Relaxed structures from a DFT study of an O vacancy in amorphous In-Ga oxide (In:Ga = 1:5)

They can include metastable forms and reference structures, such as a clean host or a free molecule. Learned potentials proposed many of the starting structures, and made any amorphous part.

A periodic cell (Ga60In12O107, charge +2), relaxed in HSE06:
179
Lattice="12.9771 0 0 0 12.9771 0 0 0 12.9771" pbc="T T T"
Ga 0.02 3.902 0.015
Ga 8.343 1.852 0.097
O 12.229 2.185 0.118
Ga 2.689 8.311 0.079
O 12.33 9.889 0.122
Ga 11.55 8.152 0.249
Ga 8.322 9.319 0.156
O 5.872 3.899 0.271
Ga 4.947 5.579 0.601
In 10.838 11.407 0.572
O 2.24 12.607 0.648
O 8.796 5.7 0.693
O 3.374 6.805 0.871
O 5.09 12.26 0.862
O 9.722 2.729 0.977
O 9.902 8.34 0.956
In 7.37 12.12 1.092
O 4.028 1.773 1.2
O 11.793 4.923 1.203
Ga 2.246 5.283 1.17
O 1.341 3.543 1.267
O 7.466 8.047 1.336
O 7.078 1.354 1.356
Ga 5.674 2.593 1.534
Ga 9.974 4.481 1.489
O 1.98 9.335 1.507
O 8.954 10.702 1.538
O 4.851 9.504 1.575
Ga 11.327 1.752 1.65
O 12.476 7.751 1.769
Ga 9.005 7.068 2.03
O 11.044 12.948 2.03
Ga 2.63 2.585 2.07
O 5.594 6.245 2.238
Ga 5.886 8.104 2.222
Ga 0.151 9.569 2.197
Ga 1.91 12.49 2.414
O 3.455 4.255 2.486
Ga 12.52 6.059 2.552
Ga 3.367 9.806 2.61
O 0.453 11.47 2.63
Ga 4.96 12.43 2.711
O 1.447 6.123 2.752
O 11.292 10.275 2.819
O 6.345 3.501 2.987
O 9.796 5.549 2.985
O 6.622 11.676 2.989
Ga 9.512 9.856 3.125
O 3.374 11.567 3.148
O 1.976 1.204 3.212
O 11.85 2.538 3.185
Ga 11.8 12.003 3.519
O 9.088 8.124 3.605
Ga 6.012 5.158 3.683
O 5.159 0.92 3.754
O 9.07 2.749 3.791
Ga 2.003 7.509 3.962
O 6.216 8.435 3.998
O 3.546 8.584 3.951
O 0.759 8.878 3.954
In 7.206 2.004 4.127
Ga 2.977 4.863 4.177
Ga 10.619 1.983 4.419
O 12.202 5.78 4.359
O 7.482 5.865 4.583
O 10.87 0.207 4.746
O 1.778 3.577 4.671
O 8.864 10.704 4.663
Ga 7.209 11.545 4.723
Ga 7.703 7.693 4.792
In 9.261 4.705 4.883
O 4.674 5.019 4.904
Ga 1.78 1.753 4.99
O 12.461 11.408 5.196
O 7.57 0.31 5.282
O 2.47 6.324 5.257
Ga 4.918 9.011 5.289
In 12.855 4.006 5.399
Ga 0.06 9.713 5.428
Ga 4.855 1.012 5.567
O 5.86 10.646 5.584
O 5.858 2.521 5.706
O 10.893 3.363 5.693
O 0.236 1.882 5.953
Ga 11.785 6.678 5.957
O 3.071 1.123 6.075
O 11.79 8.478 6.119
O 8.391 3.451 6.359
O 8.055 8.417 6.402
Ga 11.337 12.471 6.412
O 10.193 5.931 6.497
O 3.646 9.908 6.455
O 5.378 7.698 6.558
In 4.253 6.026 6.689
In 9.086 10.094 6.717
O 0.061 5.559 6.889
O 5.098 12.918 7.015
Ga 8.149 0.542 7.055
O 9.921 1.021 7.115
Ga 6.75 3.212 7.121
O 0.87 9.844 7.082
Ga 4.82 11.138 7.214
O 10.779 10.933 7.335
Ga 10.033 2.872 7.361
O 7.957 11.753 7.421
Ga 2.485 9.232 7.653
Ga 0.147 1.595 7.788
O 5.694 4.575 7.812
O 3.013 4.729 7.78
O 12.416 12.88 7.874
Ga 3.394 0.71 7.964
Ga 1.512 5.817 7.964
O 2.473 7.394 7.962
In 6.799 8.255 8.102
In 12.058 9.45 8.14
O 7.3 1.758 8.211
O 11.895 2.902 8.247
Ga 9.802 5.95 8.334
O 8.115 6.579 8.542
O 5.783 10.207 8.507
O 1.809 1.696 8.554
O 3.33 11.963 8.603
O 4.548 1.917 8.746
O 9.318 3.946 8.739
Ga 4.129 3.7 8.914
O 10.761 7.857 8.852
O 8.393 9.628 8.973
Ga 7.271 11.115 9.009
In 6.722 5.424 9.52
O 2.909 9.445 9.456
O 11.226 5.471 9.569
O 5.713 7.255 9.567
O 0.295 8.489 9.589
Ga 11.911 12.418 9.613
O 0.961 5.995 9.776
Ga 11.886 3.785 9.856
In 6.288 1.433 10.032
Ga 12.189 6.983 9.991
Ga 2.054 7.846 10.015
O 11.872 10.61 9.993
Ga 3.033 11.129 10.217
O 12.891 0.932 10.312
O 5.519 3.874 10.269
O 7.39 12.441 10.253
O 10.378 0.169 10.421
Ga 1.591 2.149 10.373
O 2.885 3.597 10.374
In 9.714 8.86 10.42
Ga 9.016 3.516 10.528
O 3.262 6.65 10.79
O 10.688 2.963 11.031
O 0.364 3.52 10.992
O 8.199 5.101 10.977
Ga 4.878 7.497 11.142
O 1.348 11.252 11.069
Ga 2.163 5.149 11.198
Ga 0.168 9.795 11.247
Ga 8.979 12.241 11.191
O 7.929 2.235 11.306
O 11.391 7.801 11.465
O 2.278 0.987 11.595
Ga 11.537 1.309 11.559
O 4.148 11.661 11.589
O 5.028 1.529 11.702
O 8.275 8.062 11.679
Ga 4.68 3.355 11.846
O 1.405 8.439 11.777
O 9.549 10.548 11.818
O 4.223 8.948 12.073
Ga 1.025 12.705 12.193
Ga 7.844 6.371 12.268
O 5.953 6.482 12.278
O 12.166 12.636 12.442
O 3.53 4.584 12.646
O 1.024 5.501 12.641
Ga 3.856 0.343 12.651
O 6.9 10.533 12.739
Ga 5.06 10.504 12.804
O 8.922 0.06 12.875

A periodic cell (Ga60In12O107, charge +2), relaxed in r2SCAN:
179
Lattice="12.9771 0 0 0 12.9771 0 0 0 12.9771" pbc="T T T"
O 11.274 5.38 0.137
Ga 11.462 7.28 0.111
Ga 2.706 8.255 0.085
Ga 8.413 9.339 0.122
O 12.423 10.174 0.109
O 4.994 4.022 0.24
O 11.447 2.627 0.276
Ga 12.69 4.065 0.482
In 10.849 11.484 0.524
Ga 4.969 5.826 0.641
O 2.251 12.534 0.665
O 8.338 5.794 0.763
O 3.262 6.589 0.768
O 10.034 8.124 0.898
O 5.099 12.198 0.904
O 0.797 2.398 1.03
Ga 9.746 4.561 0.968
O 3.845 1.702 1.119
In 7.356 12.039 1.14
O 6.842 1.501 1.336
O 7.554 8.233 1.41
Ga 12.176 1.377 1.488
Ga 5.365 2.655 1.502
Ga 2.004 5.398 1.511
O 12.696 7.738 1.517
O 2.015 9.248 1.522
O 9.05 10.642 1.526
O 4.817 9.472 1.623
Ga 0.086 9.63 1.797
Ga 2.339 2.338 1.956
Ga 9.009 7.017 2.013
O 11.142 12.868 2.105
O 0.122 4.93 2.192
O 5.554 6.39 2.278
Ga 6.001 8.237 2.291
Ga 1.931 12.363 2.442
O 2.93 4.047 2.459
O 0.492 11.318 2.642
O 9.902 5.315 2.704
Ga 3.336 9.705 2.688
Ga 4.969 12.319 2.765
O 6.118 3.597 2.873
O 11.37 10.086 2.938
Ga 12.93 6.75 3.024
O 6.67 11.659 3.048
O 11.935 2.239 3.137
Ga 9.567 9.729 3.107
O 1.905 6.341 3.234
O 3.384 11.472 3.217
O 1.899 1.06 3.293
O 8.997 2.594 3.498
O 9.163 7.964 3.623
Ga 11.806 11.858 3.56
O 5.066 0.912 3.68
Ga 5.88 5.21 3.694
In 7.087 1.934 3.84
In 12.486 3.99 4.108
O 0.625 8.511 4.074
O 6.296 8.484 4.066
Ga 10.479 1.754 4.204
O 3.596 8.635 4.16
Ga 2.683 4.836 4.277
O 7.444 5.804 4.503
O 12.195 6.049 4.538
In 9.233 4.585 4.623
Ga 2.15 7.627 4.602
O 8.907 10.589 4.609
O 10.733 0.027 4.718
O 1.452 3.556 4.793
O 4.418 5.188 4.799
Ga 7.748 7.625 4.827
Ga 7.318 11.518 4.819
Ga 1.562 1.685 5.03
O 7.611 0.358 5.142
O 12.608 11.435 5.211
O 10.883 3.294 5.342
Ga 12.846 9.645 5.329
Ga 5.027 9.068 5.391
Ga 4.768 1.116 5.5
O 5.837 2.601 5.515
O 5.831 10.745 5.58
O 2.269 6.246 5.804
O 0.048 1.29 5.928
O 11.35 8.7 5.963
O 3.013 1.345 6.081
Ga 11.581 6.852 6.124
O 8.438 3.427 6.206
O 10.091 5.825 6.433
O 8.096 8.429 6.389
Ga 11.533 12.642 6.401
O 5.474 7.663 6.55
O 3.682 9.908 6.548
In 9.441 9.915 6.591
In 4.321 6.01 6.804
Ga 8.285 0.532 6.88
O 0.884 9.574 6.919
O 4.975 0.022 6.955
Ga 6.795 3.16 6.96
O 10.025 1.088 7.054
O 8.079 11.702 7.145
Ga 10.085 2.945 7.198
Ga 4.803 11.208 7.242
O 10.863 11.122 7.347
O 12.793 6.541 7.481
Ga 0.118 1.677 7.727
O 5.705 4.504 7.704
Ga 1.549 6.042 7.727
Ga 2.509 9.245 7.745
Ga 3.319 0.745 7.927
O 2.974 4.75 7.902
O 7.246 1.651 7.978
O 11.908 3.074 8.012
O 2.705 7.431 8.127
In 6.869 8.313 8.118
O 12.434 12.954 8.069
Ga 9.649 5.704 8.25
In 12.182 9.728 8.175
O 1.771 1.77 8.547
O 8.099 6.596 8.472
O 5.859 10.279 8.457
O 3.29 12.004 8.627
O 9.206 3.886 8.682
O 10.834 8.164 8.724
O 4.474 1.917 8.799
Ga 7.436 11.14 8.778
Ga 4.111 3.713 8.909
O 8.488 9.645 8.925
In 6.742 5.385 9.404
O 11.098 5.588 9.496
Ga 12.221 7.082 9.487
O 5.669 7.216 9.481
O 0.407 8.653 9.549
O 2.964 9.469 9.549
Ga 11.876 3.927 9.655
O 0.955 6.116 9.745
In 6.278 1.298 9.831
Ga 11.885 12.493 9.752
Ga 2.07 7.811 10.071
O 11.764 10.672 10.1
O 7.446 12.415 10.088
O 5.486 3.943 10.217
Ga 2.947 11.17 10.258
Ga 1.544 2.085 10.386
In 9.883 9.011 10.4
O 12.892 0.96 10.539
O 0.461 3.63 10.602
O 10.42 0.19 10.712
O 10.729 2.967 10.71
O 2.983 3.546 10.68
Ga 8.992 3.523 10.72
O 8.179 5.17 10.905
O 3.203 6.494 10.91
O 7.795 2.114 11.017
Ga 1.807 5.038 11.025
Ga 4.799 7.437 11.035
O 1.238 11.234 11.08
Ga 8.886 12.291 11.224
Ga 0.055 9.636 11.313
O 11.632 7.983 11.379
O 2.374 0.884 11.504
Ga 4.579 3.186 11.626
O 8.378 8.133 11.62
O 4.133 11.6 11.618
O 5.134 1.436 11.698
Ga 11.462 1.548 11.657
O 1.403 8.353 11.826
O 9.542 10.635 11.871
Ga 7.819 6.474 12.147
O 4.242 8.847 12.117
O 5.929 6.549 12.237
Ga 1.044 12.713 12.196
Ga 3.879 0.27 12.658
O 6.901 10.497 12.737
O 1.253 4.97 12.816
Ga 5.06 10.442 12.807
O 8.701 0.123 12.903
O 12.307 0.134 12.862
Ga 7.96 1.863 12.881
O 8.975 3.331 12.882

A periodic cell (Ga60In12O107, charge +2), relaxed in HSE06:
179
Lattice="12.9771 0 0 0 12.9771 0 0 0 12.9771" pbc="T T T"
Ga 11.459 7.292 0.126
Ga 2.703 8.251 0.085
Ga 8.412 9.333 0.134
O 12.427 10.18 0.113
O 4.982 4.024 0.233
O 11.273 5.392 0.163
O 11.466 2.631 0.258
Ga 12.687 4.072 0.49
In 10.859 11.477 0.524
Ga 4.959 5.826 0.637
O 8.338 5.807 0.75
O 2.249 12.55 0.678
O 3.251 6.58 0.767
O 10.031 8.124 0.919
O 5.107 12.202 0.897
Ga 9.735 4.575 0.96
O 3.85 1.703 1.126
O 0.792 2.398 1.054
In 7.357 12.029 1.126
O 6.837 1.519 1.319
O 7.554 8.236 1.425
Ga 12.172 1.384 1.479
Ga 5.368 2.663 1.491
Ga 1.997 5.386 1.505
O 12.691 7.746 1.538
O 2.021 9.238 1.531
O 9.055 10.644 1.517
O 4.823 9.47 1.63
Ga 0.093 9.632 1.792
Ga 2.34 2.327 1.958
Ga 9.001 7.013 2.018
O 11.175 12.857 2.088
O 0.132 4.938 2.192
O 5.553 6.386 2.27
Ga 6 8.233 2.298
O 2.918 4.041 2.454
Ga 1.935 12.36 2.452
O 9.858 5.306 2.705
Ga 3.343 9.704 2.688
O 0.507 11.305 2.65
Ga 4.975 12.325 2.753
O 6.106 3.585 2.881
O 11.368 10.093 2.922
Ga 12.947 6.756 3.037
O 6.676 11.672 3.03
O 11.902 2.26 3.117
Ga 9.571 9.724 3.094
O 1.913 6.336 3.239
O 3.396 11.473 3.2
O 1.904 1.055 3.301
O 8.975 2.579 3.535
O 9.153 7.969 3.622
Ga 11.817 11.848 3.553
O 5.076 0.899 3.694
Ga 5.887 5.207 3.681
In 7.073 1.923 3.848
In 12.487 3.984 4.099
O 0.632 8.491 4.111
O 6.285 8.46 4.076
Ga 10.477 1.756 4.21
O 3.594 8.647 4.168
Ga 2.683 4.828 4.264
O 7.443 5.803 4.501
O 12.197 6.034 4.53
In 9.224 4.574 4.626
Ga 2.168 7.618 4.603
O 8.9 10.583 4.595
O 10.76 0.03 4.704
O 1.448 3.555 4.779
O 4.42 5.17 4.781
Ga 7.749 7.623 4.829
Ga 7.312 11.511 4.799
Ga 1.575 1.687 5.037
O 7.6 0.341 5.147
O 12.605 11.417 5.204
O 10.883 3.298 5.332
Ga 5.026 9.059 5.403
Ga 12.849 9.633 5.356
Ga 4.771 1.112 5.508
O 5.853 2.585 5.525
O 5.834 10.734 5.573
O 2.298 6.248 5.808
O 0.068 1.28 5.932
O 11.351 8.682 5.956
O 3.025 1.359 6.087
Ga 11.589 6.839 6.119
O 8.446 3.445 6.223
O 10.097 5.822 6.428
O 8.09 8.44 6.387
Ga 11.539 12.625 6.388
O 5.46 7.655 6.567
O 3.685 9.909 6.56
In 9.444 9.912 6.562
In 4.345 5.977 6.771
Ga 8.28 0.515 6.88
O 0.871 9.604 6.95
O 4.963 0.012 6.953
O 10.014 1.085 7.023
Ga 6.807 3.151 6.966
Ga 10.088 2.933 7.191
Ga 4.816 11.202 7.237
O 8.096 11.69 7.162
O 10.868 11.1 7.318
O 12.808 6.543 7.471
Ga 0.116 1.662 7.728
O 5.718 4.497 7.703
Ga 1.569 6.061 7.726
Ga 2.504 9.264 7.757
Ga 3.327 0.745 7.934
O 2.998 4.773 7.905
O 7.246 1.639 7.979
O 11.903 3.055 8.008
O 2.686 7.459 8.143
In 6.877 8.309 8.12
O 12.409 12.95 8.063
Ga 9.64 5.687 8.235
In 12.175 9.742 8.198
O 8.088 6.573 8.445
O 5.874 10.277 8.444
O 1.768 1.757 8.548
O 3.291 12.014 8.641
O 9.222 3.875 8.682
O 10.842 8.183 8.742
O 4.485 1.922 8.801
Ga 7.447 11.126 8.787
Ga 4.112 3.715 8.908
O 8.477 9.626 8.958
In 6.728 5.399 9.402
O 11.102 5.59 9.468
Ga 12.226 7.081 9.462
O 5.701 7.237 9.511
Ga 11.868 3.925 9.64
O 0.393 8.655 9.564
O 2.947 9.485 9.558
O 0.957 6.123 9.741
In 6.285 1.291 9.832
Ga 11.883 12.507 9.756
Ga 2.062 7.821 10.071
O 11.776 10.692 10.1
O 7.454 12.412 10.087
O 5.465 3.978 10.216
Ga 2.94 11.181 10.265
Ga 1.537 2.088 10.38
In 9.883 9.005 10.416
O 12.88 0.978 10.517
O 0.462 3.636 10.572
O 10.415 0.202 10.712
O 10.726 2.984 10.714
Ga 8.988 3.528 10.707
O 2.977 3.55 10.672
O 8.166 5.173 10.893
O 3.196 6.51 10.913
O 7.778 2.136 11.016
Ga 1.798 5.038 11.017
Ga 4.793 7.44 11.041
O 1.238 11.243 11.094
Ga 8.892 12.293 11.225
Ga 0.055 9.638 11.316
O 11.621 7.996 11.399
O 2.355 0.898 11.519
Ga 11.466 1.559 11.645
Ga 4.574 3.193 11.614
O 8.394 8.131 11.638
O 4.122 11.601 11.631
O 5.119 1.443 11.679
O 1.404 8.363 11.829
O 9.552 10.645 11.873
Ga 7.809 6.475 12.138
O 4.241 8.846 12.13
O 5.923 6.553 12.244
Ga 1.047 12.713 12.212
Ga 3.876 0.277 12.657
O 6.899 10.488 12.744
O 12.305 0.14 12.843
O 1.248 4.957 12.809
Ga 5.058 10.443 12.809
O 8.672 0.126 12.894
Ga 7.958 1.872 12.875
O 8.984 3.329 12.883

A periodic cell (Ga60In12O107, charge +2), relaxed in r2SCAN:
179
Lattice="12.9771 0 0 0 12.9771 0 0 0 12.9771" pbc="T T T"
Ga 7.918 1.983 0.006
O 4.089 4.425 0.04
O 6.449 3.203 0.139
O 12.293 10.239 0.114
Ga 2.631 8.268 0.182
Ga 8.351 9.329 0.167
O 11.222 5.323 0.254
Ga 11.403 7.216 0.268
In 10.729 11.644 0.339
O 11.858 2.543 0.643
Ga 12.805 4.159 0.645
O 1.522 3.161 0.71
Ga 4.953 5.928 0.669
O 2.125 12.79 0.652
O 8.336 5.714 0.76
O 9.351 2.788 0.894
O 3.241 6.68 0.873
O 5.036 12.186 0.867
Ga 2.449 4.886 0.968
O 9.964 8.094 0.987
O 4.031 1.68 1.143
Ga 9.728 4.56 1.11
In 7.366 12.055 1.158
O 7.465 8.175 1.409
O 1.917 9.376 1.529
O 9.025 10.623 1.522
Ga 5.632 2.441 1.641
O 12.653 7.768 1.568
O 4.716 9.442 1.61
O 7.06 1.175 1.693
Ga 12.949 9.665 1.812
Ga 10.656 1.8 2.035
Ga 2.522 2.347 1.971
O 10.867 12.899 2.005
Ga 8.892 7.008 2.068
O 12.966 4.879 2.334
O 5.597 6.371 2.314
Ga 5.927 8.262 2.333
O 0.331 11.495 2.435
Ga 1.823 12.475 2.429
O 3.159 4.023 2.564
Ga 3.26 9.78 2.692
Ga 4.92 12.363 2.716
O 9.748 5.354 2.83
O 6.334 3.554 2.94
Ga 0.106 6.66 2.961
O 6.534 11.504 3.02
Ga 9.566 9.745 3.108
O 11.376 10.101 3.058
O 3.283 11.563 3.154
O 1.865 1.171 3.268
O 1.944 6.337 3.306
O 11.883 2.136 3.448
O 9.324 2.094 3.53
Ga 11.769 11.937 3.456
O 5.068 0.917 3.673
Ga 5.919 5.158 3.712
O 9.099 8.011 3.654
In 7.296 1.905 3.91
O 0.679 8.555 4.05
O 6.266 8.585 4.085
In 12.461 4.003 4.16
Ga 2.712 4.85 4.178
O 3.597 8.735 4.16
O 12.181 6.104 4.503
O 7.39 5.913 4.595
Ga 2.194 7.651 4.569
O 8.877 10.631 4.613
Ga 7.234 11.492 4.73
Ga 10.582 1.69 4.846
In 9.267 4.877 4.813
O 4.445 5.157 4.801
O 1.451 3.637 4.864
Ga 7.695 7.739 4.88
O 10.915 12.825 4.872
Ga 1.565 1.78 5.034
O 12.944 11.402 5.087
O 7.556 0.285 5.206
Ga 12.902 9.616 5.314
Ga 4.995 9.126 5.419
Ga 4.793 1.127 5.476
O 5.886 2.582 5.511
O 10.897 3.534 5.519
O 5.87 10.752 5.699
O 2.404 6.405 5.885
O 0.087 1.274 6.014
O 3.02 1.36 6.043
O 8.38 3.481 6.064
Ga 11.653 6.822 6.092
O 11.403 8.704 6.055
Ga 12.063 12.457 6.33
O 8.113 8.516 6.446
O 10.067 5.988 6.523
O 5.448 7.713 6.572
O 3.66 9.962 6.569
In 9.386 10.092 6.617
O 9.961 1.357 6.732
In 4.424 5.954 6.756
Ga 8.275 0.595 6.902
O 4.987 0.066 6.964
Ga 6.793 3.214 6.951
O 0.859 9.521 6.964
Ga 10.051 3.157 7.243
Ga 4.767 11.263 7.305
O 11.064 11.023 7.42
O 8.245 11.809 7.352
O 12.807 6.461 7.47
Ga 1.587 6.082 7.588
O 5.767 4.554 7.731
Ga 2.503 9.241 7.728
Ga 0.03 1.709 7.832
Ga 3.322 0.816 7.881
O 3.008 4.826 7.908
O 7.286 1.733 8.014
In 6.821 8.364 8.144
In 12.143 9.192 8.124
O 12.424 12.952 8.149
O 11.836 3.077 8.186
O 2.554 7.473 8.311
Ga 9.719 6.071 8.373
O 5.841 10.302 8.485
O 1.722 1.754 8.556
O 9.069 3.998 8.594
O 8.047 6.697 8.595
O 3.29 12.088 8.616
O 4.442 2.012 8.756
O 10.693 7.817 8.862
Ga 7.388 11.189 8.861
Ga 4.012 3.773 9.043
O 8.485 9.702 8.954
Ga 11.212 11.953 9.144
In 6.721 5.41 9.446
O 5.593 7.228 9.489
O 2.854 9.629 9.517
O 10.895 5.455 9.714
O 0.307 8.305 9.658
In 6.229 1.355 9.839
Ga 12.004 3.943 9.84
O 0.447 5.377 9.925
Ga 12.105 6.848 9.944
O 9.984 12.946 9.941
O 11.62 10.32 9.993
Ga 2.102 8.04 10.14
O 7.142 12.41 10.191
O 5.42 4.004 10.286
Ga 2.832 11.328 10.252
Ga 1.805 2.098 10.389
Ga 8.986 3.482 10.399
In 9.813 9.009 10.444
O 2.799 3.641 10.572
O 0.116 2.666 10.835
O 10.662 3.029 10.946
O 3.086 6.584 10.851
O 7.883 2.135 11.036
O 8.135 5.046 10.968
Ga 1.872 5.177 11.085
Ga 4.774 7.43 11.066
O 1.114 11.14 11.071
Ga 8.752 12.367 11.123
O 2.256 0.6 11.273
Ga 12.917 9.599 11.377
O 11.557 7.889 11.522
O 4.936 1.439 11.555
O 8.361 8.102 11.669
O 4.018 11.569 11.654
O 9.442 10.686 11.832
Ga 11.746 1.875 11.907
Ga 5.015 3.262 11.925
O 1.374 8.438 11.875
Ga 7.83 6.417 12.149
O 4.173 8.827 12.113
O 12.107 0.078 12.162
O 5.936 6.521 12.222
Ga 0.933 12.577 12.205
Ga 3.853 0.268 12.625
O 1.054 5.388 12.723
O 8.686 0.168 12.805
Ga 5.005 10.43 12.814
O 6.849 10.476 12.79

A periodic cell (Ga60In12O107, charge +2), relaxed in HSE06:
179
Lattice="12.9771 0 0 0 12.9771 0 0 0 12.9771" pbc="T T T"
Ga 7.923 1.986 0.003
O 4.104 4.421 0.035
O 6.456 3.195 0.14
O 12.29 10.238 0.116
Ga 2.625 8.264 0.183
Ga 8.341 9.329 0.18
O 11.223 5.333 0.289
Ga 11.394 7.223 0.292
In 10.736 11.636 0.341
O 11.845 2.558 0.636
O 1.517 3.151 0.715
Ga 12.805 4.161 0.663
O 8.349 5.725 0.746
Ga 4.945 5.934 0.667
O 2.119 12.803 0.653
O 9.348 2.792 0.902
Ga 2.459 4.863 0.948
O 3.235 6.67 0.864
O 5.036 12.189 0.859
O 9.961 8.1 1.012
O 4.037 1.677 1.143
Ga 9.723 4.563 1.121
In 7.36 12.056 1.148
O 7.462 8.175 1.419
O 1.917 9.36 1.541
O 9.015 10.627 1.517
Ga 5.636 2.438 1.635
O 12.647 7.769 1.591
O 4.718 9.44 1.611
O 7.053 1.168 1.693
Ga 12.947 9.666 1.809
Ga 10.653 1.792 2.03
Ga 2.523 2.336 1.963
O 10.878 12.894 1.99
Ga 8.885 7.008 2.072
O 12.971 4.873 2.349
O 5.596 6.369 2.309
Ga 5.925 8.261 2.338
O 0.339 11.487 2.445
Ga 1.821 12.476 2.423
O 3.156 4.013 2.546
Ga 3.265 9.785 2.687
Ga 4.921 12.37 2.704
O 9.707 5.353 2.841
O 6.331 3.54 2.943
Ga 0.111 6.651 2.972
O 11.366 10.109 3.031
O 6.533 11.513 3.007
Ga 9.562 9.744 3.095
O 3.286 11.567 3.13
O 1.868 1.17 3.267
O 1.947 6.329 3.316
O 11.863 2.151 3.441
O 9.31 2.047 3.52
Ga 11.77 11.927 3.45
O 5.071 0.906 3.681
Ga 5.936 5.153 3.697
O 9.085 8.02 3.653
In 7.291 1.879 3.895
O 0.687 8.535 4.091
O 6.257 8.574 4.09
In 12.466 3.994 4.165
Ga 2.722 4.836 4.154
O 3.598 8.753 4.16
O 12.176 6.088 4.499
O 7.389 5.921 4.598
Ga 2.216 7.647 4.56
O 8.872 10.632 4.604
Ga 7.224 11.484 4.715
Ga 10.568 1.69 4.835
O 1.459 3.634 4.849
In 9.271 4.899 4.832
O 4.455 5.13 4.778
Ga 7.692 7.748 4.883
O 10.942 12.833 4.864
Ga 1.584 1.78 5.036
O 12.934 11.378 5.087
O 7.547 0.27 5.203
Ga 4.993 9.119 5.428
Ga 12.925 9.602 5.353
Ga 4.805 1.129 5.48
O 5.918 2.563 5.51
O 10.893 3.531 5.507
O 5.861 10.748 5.686
O 2.46 6.428 5.885
O 0.117 1.262 6.015
O 3.038 1.378 6.048
O 8.394 3.503 6.067
Ga 11.68 6.807 6.095
O 11.431 8.682 6.077
Ga 12.078 12.451 6.317
O 8.107 8.542 6.443
O 10.084 5.994 6.524
O 5.447 7.705 6.58
O 3.662 9.955 6.583
In 9.379 10.11 6.602
O 9.943 1.359 6.71
In 4.465 5.922 6.718
Ga 8.267 0.586 6.894
Ga 6.815 3.211 6.947
O 4.977 0.059 6.961
O 0.85 9.551 7.011
Ga 10.054 3.151 7.234
Ga 4.77 11.26 7.298
O 12.844 6.425 7.447
O 11.056 11.004 7.416
O 8.255 11.806 7.363
Ga 1.627 6.102 7.559
O 5.792 4.551 7.719
Ga 2.5 9.257 7.747
Ga 0.031 1.699 7.828
Ga 3.331 0.816 7.886
O 3.042 4.85 7.903
O 7.281 1.723 8.006
In 6.825 8.364 8.143
In 12.13 9.178 8.141
O 12.405 12.947 8.128
O 11.835 3.062 8.181
O 2.532 7.496 8.328
Ga 9.713 6.076 8.366
O 8.031 6.679 8.545
O 5.851 10.303 8.467
O 1.72 1.737 8.556
O 9.077 3.985 8.588
O 3.292 12.092 8.622
O 4.448 2.015 8.763
O 10.684 7.816 8.886
Ga 7.392 11.182 8.864
Ga 4.003 3.772 9.047
O 8.471 9.694 8.982
Ga 11.204 11.943 9.127
In 6.711 5.422 9.434
O 5.62 7.246 9.516
O 2.838 9.637 9.534
O 10.88 5.453 9.698
O 0.282 8.297 9.679
In 6.241 1.353 9.838
Ga 11.991 3.942 9.831
O 9.996 12.933 9.948
O 0.401 5.376 9.975
Ga 12.079 6.845 9.986
O 11.616 10.32 9.993
Ga 2.081 8.048 10.145
O 7.156 12.417 10.18
O 5.4 4.038 10.283
Ga 2.827 11.336 10.257
Ga 1.796 2.1 10.382
Ga 8.987 3.499 10.393
O 2.77 3.654 10.548
In 9.811 9.02 10.457
O 0.102 2.647 10.811
O 10.657 3.039 10.949
O 8.123 5.069 10.945
O 3.069 6.596 10.855
O 7.874 2.162 11.03
Ga 1.856 5.185 11.082
Ga 4.763 7.432 11.071
O 1.11 11.158 11.076
Ga 8.758 12.369 11.123
O 2.258 0.617 11.281
Ga 12.917 9.613 11.378
O 4.943 1.451 11.546
O 11.539 7.885 11.545
O 8.376 8.108 11.688
O 4.011 11.574 11.658
O 9.449 10.702 11.839
Ga 11.747 1.885 11.905
Ga 5.041 3.269 11.917
O 1.368 8.454 11.881
Ga 7.822 6.424 12.144
O 4.167 8.827 12.123
O 12.111 0.093 12.178
O 5.931 6.535 12.231
Ga 0.934 12.597 12.204
Ga 3.856 0.276 12.618
O 1.062 5.37 12.731
O 8.655 0.176 12.794
Ga 5.002 10.432 12.813
O 6.843 10.476 12.796
